Relaxed structures from a DFT study of MoF3 adsorbed on Mo(111)

They can include metastable forms and reference structures, such as a clean host or a free molecule. Learned potentials proposed many of the starting structures, and made any amorphous part.

A slab (F3Mo85), relaxed in rev-vdW-DF2 with the first 42 atoms held:
88
Lattice="11.7814 0 0 -5.8907 10.203 0 0 0 25" pbc="T T F"
Mo 9.257 0.486 6
Mo 1.683 1.943 6
Mo 5.891 3.401 6
Mo -1.683 4.859 6
Mo 2.525 6.316 6
Mo 6.732 7.774 6
Mo -0.841 9.231 6
Mo 6.732 0.972 6.909
Mo -0.841 2.429 6.909
Mo 3.366 3.887 6.909
Mo 7.574 5.344 6.909
Mo 0 6.802 6.909
Mo 4.208 8.26 6.909
Mo -3.366 9.717 6.909
Mo 0 0 7.818
Mo 4.208 1.458 7.818
Mo 8.415 2.915 7.818
Mo 0.842 4.373 7.818
Mo 5.049 5.83 7.818
Mo -2.525 7.288 7.818
Mo 1.683 8.745 7.818
Mo 9.257 0.486 8.727
Mo 1.683 1.943 8.727
Mo 5.891 3.401 8.727
Mo -1.683 4.859 8.727
Mo 2.525 6.316 8.727
Mo 6.732 7.774 8.727
Mo -0.841 9.231 8.727
Mo 6.732 0.972 9.636
Mo -0.841 2.429 9.636
Mo 3.366 3.887 9.636
Mo 7.574 5.344 9.636
Mo 0 6.802 9.636
Mo 4.208 8.26 9.636
Mo -3.366 9.717 9.636
Mo 0 0 10.545
Mo 4.208 1.458 10.545
Mo 8.415 2.915 10.545
Mo 0.842 4.373 10.545
Mo 5.049 5.83 10.545
Mo -2.525 7.288 10.545
Mo 1.683 8.745 10.545
Mo 2.523 6.316 11.422
Mo 9.263 0.491 11.469
Mo 1.686 1.942 11.466
Mo 5.891 3.397 11.471
Mo -1.69 4.86 11.467
Mo 6.732 7.775 11.464
Mo -0.843 9.232 11.467
Mo 6.732 0.969 12.402
Mo -0.846 2.426 12.401
Mo 3.367 3.883 12.392
Mo 7.575 5.338 12.401
Mo -0.002 6.797 12.389
Mo 4.205 8.254 12.39
Mo -3.368 9.715 12.407
Mo 4.2 1.458 13.297
Mo 8.411 2.913 13.306
Mo 0.839 4.373 13.261
Mo 5.044 5.828 13.264
Mo -2.523 7.287 13.3
Mo 1.681 8.739 13.261
Mo 5.883 10.197 13.296
Mo 2.519 6.308 14.18
Mo 9.222 0.465 14.271
Mo 1.644 1.967 14.266
Mo 5.887 3.429 14.273
Mo -1.665 4.835 14.267
Mo 6.723 7.732 14.261
Mo -0.808 9.24 14.268
Mo 6.728 0.96 15.028
Mo -0.843 2.433 15.03
Mo 3.36 3.868 15.037
Mo 7.563 5.341 15.031
Mo -0.02 6.801 15.036
Mo 4.214 8.259 15.033
Mo -3.374 9.715 15.01
Mo 4.187 1.461 15.745
Mo 8.406 2.91 15.746
Mo -2.521 7.292 15.747
Mo 5.88 10.182 15.744
Mo 0.85 4.398 15.933
Mo 5.007 5.837 15.93
Mo 1.684 8.702 15.929
Mo 2.521 6.313 16.651
F 1.318 4.946 17.852
F 4.298 5.96 17.853
F 1.915 8.026 17.853

A slab (F3Mo85), relaxed in rev-vdW-DF2 with the first 42 atoms held:
88
Lattice="11.7814 0 0 -5.8907 10.203 0 0 0 25" pbc="T T F"
Mo 9.257 0.486 6
Mo 1.683 1.943 6
Mo 5.891 3.401 6
Mo -1.683 4.859 6
Mo 2.525 6.316 6
Mo 6.732 7.774 6
Mo -0.841 9.231 6
Mo 6.732 0.972 6.909
Mo -0.841 2.429 6.909
Mo 3.366 3.887 6.909
Mo 7.574 5.344 6.909
Mo 0 6.802 6.909
Mo 4.208 8.26 6.909
Mo -3.366 9.717 6.909
Mo 0 0 7.818
Mo 4.208 1.458 7.818
Mo 8.415 2.915 7.818
Mo 0.842 4.373 7.818
Mo 5.049 5.83 7.818
Mo -2.525 7.288 7.818
Mo 1.683 8.745 7.818
Mo 9.257 0.486 8.727
Mo 1.683 1.943 8.727
Mo 5.891 3.401 8.727
Mo -1.683 4.859 8.727
Mo 2.525 6.316 8.727
Mo 6.732 7.774 8.727
Mo -0.841 9.231 8.727
Mo 6.732 0.972 9.636
Mo -0.841 2.429 9.636
Mo 3.366 3.887 9.636
Mo 7.574 5.344 9.636
Mo 0 6.802 9.636
Mo 4.208 8.26 9.636
Mo -3.366 9.717 9.636
Mo 0 0 10.545
Mo 4.208 1.458 10.545
Mo 8.415 2.915 10.545
Mo 0.842 4.373 10.545
Mo 5.049 5.83 10.545
Mo -2.525 7.288 10.545
Mo 1.683 8.745 10.545
Mo 9.256 0.48 11.466
Mo 1.683 1.945 11.469
Mo 5.881 3.405 11.458
Mo -1.681 4.863 11.462
Mo 2.529 6.319 11.471
Mo 6.733 7.77 11.471
Mo -0.844 9.237 11.469
Mo 6.742 0.956 12.392
Mo -0.841 2.423 12.389
Mo 3.353 3.898 12.392
Mo 7.583 5.344 12.385
Mo 0.003 6.798 12.397
Mo 4.207 8.251 12.41
Mo -3.363 9.714 12.4
Mo 4.211 1.471 13.304
Mo 8.414 2.908 13.256
Mo 0.843 4.377 13.296
Mo 5.054 5.814 13.308
Mo -2.531 7.279 13.289
Mo 1.668 8.756 13.301
Mo 5.884 10.197 13.294
Mo 5.914 3.381 14.158
Mo 9.261 0.487 14.281
Mo 1.678 1.94 14.253
Mo -1.686 4.833 14.264
Mo 2.54 6.317 14.289
Mo 6.721 7.776 14.28
Mo -0.856 9.23 14.281
Mo -0.848 2.421 15.014
Mo 7.58 5.321 15.036
Mo -0.012 6.795 15.018
Mo 4.193 8.271 15.032
Mo -3.372 9.716 15.02
Mo 6.733 0.996 15.078
Mo 3.325 3.915 15.069
Mo -2.531 7.286 15.746
Mo 5.881 10.201 15.743
Mo 4.234 1.445 15.789
Mo 0.779 4.401 15.762
Mo 5.127 5.785 15.819
Mo 1.658 8.739 15.756
Mo 8.445 2.919 15.858
Mo 5.912 3.482 16.919
F 3.741 3.085 17.112
F 7.837 3.41 17.744
F 5.538 3.698 18.767
